Relaxed structures: Fm-3m TiN(100) on P213 RuGe(100)

5 cells of TiN(100) on 2 of RuGe(100), with [031] along [011]; the film is strained by +2.3% and +2.3% in the plane and −0.7% along its normal. The learned potential PET-MAD placed the film on the substrate, for up to three pairs of terminations. DFT then relaxed up to 6 Å on each side of the interface, with the rest of the substrate held and the rest of the film rigid, and the same atoms of each slab alone.

The interface (40 Ge, 30 N, 40 Ru and 30 Ti atoms), relaxed in r2SCAN+rVV10:
140
Lattice="4.8428 4.8428 0 -4.8428 4.8428 0 0 0 50.4" pbc="T T F"
Ge 0.853 3.149 7.529
Ge 0.853 7.992 7.529
Ru -3.267 5.581 7.628
Ru 1.576 5.581 7.628
Ge -0.852 5.588 8.254
Ge 3.991 5.588 8.254
Ru -1.673 3.103 8.513
Ru -1.673 7.946 8.513
Ru 0.627 4.194 9.833
Ru 0.627 9.036 9.833
Ge 1.654 1.68 9.919
Ge 1.654 6.523 9.919
Ge -1.631 4.062 10.781
Ge 3.212 4.062 10.781
Ru -0.614 1.804 10.941
Ru -0.613 6.646 10.941
Ru -3.036 5.476 12.172
Ru 1.807 5.476 12.172
Ge 0.792 3.213 12.356
Ge 0.792 8.056 12.356
Ge -0.792 0.792 13.193
Ge -0.792 5.635 13.193
Ru -1.8 3.042 13.364
Ru 3.042 3.042 13.364
Ru -4.222 4.222 14.606
Ru 0.621 4.222 14.606
Ge 1.629 1.629 14.777
Ge 1.63 6.472 14.777
Ge -1.629 4.051 15.615
Ge 3.213 4.051 15.615
Ru -0.621 1.8 15.786
Ru -0.621 6.643 15.786
Ru -3.042 5.464 17.028
Ru 1.8 5.464 17.028
Ge 0.792 3.213 17.199
Ge 0.792 8.056 17.199
Ge -0.792 0.792 18.036
Ge -0.792 5.635 18.036
Ru -1.8 3.042 18.207
Ru 3.042 3.042 18.207
Ru -4.222 4.222 19.449
Ru 0.621 4.222 19.449
Ge 1.629 1.629 19.62
Ge 1.63 6.472 19.62
Ge -1.629 4.051 20.458
Ge 3.213 4.051 20.458
Ru -0.621 1.8 20.629
Ru -0.621 6.643 20.629
Ru -3.042 5.464 21.871
Ru 1.8 5.464 21.871
Ge 0.792 3.213 22.042
Ge 0.792 8.056 22.042
Ge -0.792 0.792 22.879
Ge -0.792 5.635 22.879
Ru -1.8 3.042 23.05
Ru 3.042 3.042 23.05
Ru -4.222 4.222 24.292
Ru 0.621 4.222 24.292
Ge 1.629 1.629 24.463
Ge 1.63 6.472 24.463
Ge -1.622 4.048 25.307
Ge 3.206 4.055 25.302
Ru -0.614 1.794 25.465
Ru -0.629 6.645 25.451
Ru -3.032 5.434 26.704
Ru 1.787 5.473 26.694
Ge 0.75 3.229 26.904
Ge 0.801 8.02 26.889
Ge -0.783 5.65 27.738
Ge 4.067 5.584 27.7
Ru 3.012 3.051 27.812
Ru -1.791 2.994 27.873
Ru -4.13 4.179 29.122
Ru 0.663 4.28 29.154
Ge -3.181 6.467 29.335
Ge 1.514 6.597 29.529
Ge 3.077 4.336 29.936
Ge -1.63 4.08 30.083
Ru -0.607 1.721 30.235
Ru -1.003 6.873 30.442
N 0.394 1.286 32.313
Ti 1.305 3.226 32.332
Ti -1.599 2.328 32.401
Ti -2.463 5.121 32.391
N -1.478 7.041 32.423
Ti -0.491 9.077 32.351
N -0.499 4.194 32.547
N 2.304 5.129 32.487
Ti 0.48 6.065 32.466
N 1.372 8.056 32.487
N 1.383 3.207 34.445
Ti -1.534 7.087 34.415
N -0.557 9.022 34.449
Ti 0.41 1.29 34.487
N -1.524 2.243 34.491
Ti -0.573 4.184 34.528
Ti 2.395 5.124 34.5
N -2.498 5.168 34.464
N 0.408 6.121 34.5
Ti 1.348 8.086 34.515
N 0.409 1.28 36.587
Ti -1.528 2.24 36.588
Ti 1.373 3.199 36.578
N -0.553 4.181 36.62
Ti -2.502 5.147 36.576
N 2.342 5.152 36.611
Ti 0.417 6.128 36.589
N -1.528 7.09 36.573
N 1.382 8.06 36.613
Ti -0.556 9.051 36.579
Ti 0.411 1.276 38.7
N -1.528 2.248 38.675
N 1.378 3.216 38.675
Ti -0.557 4.181 38.7
N -2.496 5.153 38.675
Ti 2.348 5.15 38.7
N 0.409 6.122 38.675
Ti -1.526 7.087 38.7
Ti 1.38 8.056 38.7
N -0.559 9.028 38.675
N 0.409 1.279 40.786
Ti -1.528 2.246 40.766
Ti 1.378 3.214 40.766
N -0.56 4.185 40.786
Ti -2.496 5.152 40.766
N 2.346 5.153 40.786
Ti 0.409 6.12 40.766
N -1.528 7.09 40.786
N 1.377 8.059 40.786
Ti -0.559 9.026 40.766
Ti 0.409 1.279 42.745
Ti -0.559 4.184 42.745
Ti 2.346 5.153 42.745
Ti -1.528 7.09 42.745
Ti 1.378 8.059 42.745
N -1.527 2.249 42.904
N 1.379 3.217 42.904
N -2.495 5.154 42.904
N 0.41 6.123 42.904
N -0.558 9.029 42.904

The strained slab of Fm-3m TiN(100) alone (30 N and 30 Ti atoms), relaxed in r2SCAN+rVV10:
60
Lattice="4.8428 4.8428 0 -4.8428 4.8428 0 0 0 24" pbc="T T F"
N 0.4 1.25 6.744
N -0.568 4.156 6.744
N 2.337 5.124 6.744
N -1.537 7.062 6.744
N 1.369 8.03 6.744
Ti -1.537 2.218 6.896
Ti 1.369 3.187 6.896
Ti -2.506 5.124 6.896
Ti 0.399 6.093 6.896
Ti -0.568 8.998 6.896
N 1.369 3.187 8.85
N -2.505 5.125 8.85
N -0.569 8.999 8.85
Ti 0.4 1.25 8.891
N -1.538 2.218 8.85
Ti -0.568 4.156 8.891
Ti 2.337 5.124 8.891
N 0.4 6.093 8.85
Ti -1.537 7.062 8.891
Ti 1.369 8.031 8.891
Ti -1.537 2.219 10.939
Ti 1.368 3.188 10.939
Ti -2.506 5.125 10.94
Ti 0.4 6.093 10.94
Ti -0.569 8.999 10.939
N 0.4 1.25 10.978
N -0.569 4.156 10.978
N 2.337 5.125 10.978
N -1.537 7.062 10.978
N 1.368 8.03 10.978
N -1.538 2.221 13.036
N 1.368 3.19 13.036
N -2.507 5.127 13.036
N 0.399 6.096 13.036
N -0.569 9.001 13.036
Ti 0.401 1.25 13.06
Ti -0.568 4.155 13.06
Ti 2.338 5.124 13.06
Ti -1.536 7.061 13.06
Ti 1.369 8.03 13.06
N 0.399 1.253 15.147
Ti -1.538 2.22 15.127
Ti 1.368 3.188 15.127
N -0.57 4.159 15.147
Ti -2.506 5.125 15.127
N 2.336 5.127 15.147
Ti 0.399 6.094 15.127
N -1.539 7.064 15.147
N 1.367 8.033 15.147
Ti -0.569 9 15.127
Ti 0.399 1.252 17.106
Ti -0.57 4.158 17.106
Ti 2.336 5.127 17.106
Ti -1.538 7.064 17.106
Ti 1.367 8.033 17.106
N -1.537 2.222 17.265
N 1.369 3.191 17.265
N -2.506 5.128 17.265
N 0.4 6.097 17.265
N -0.568 9.002 17.265
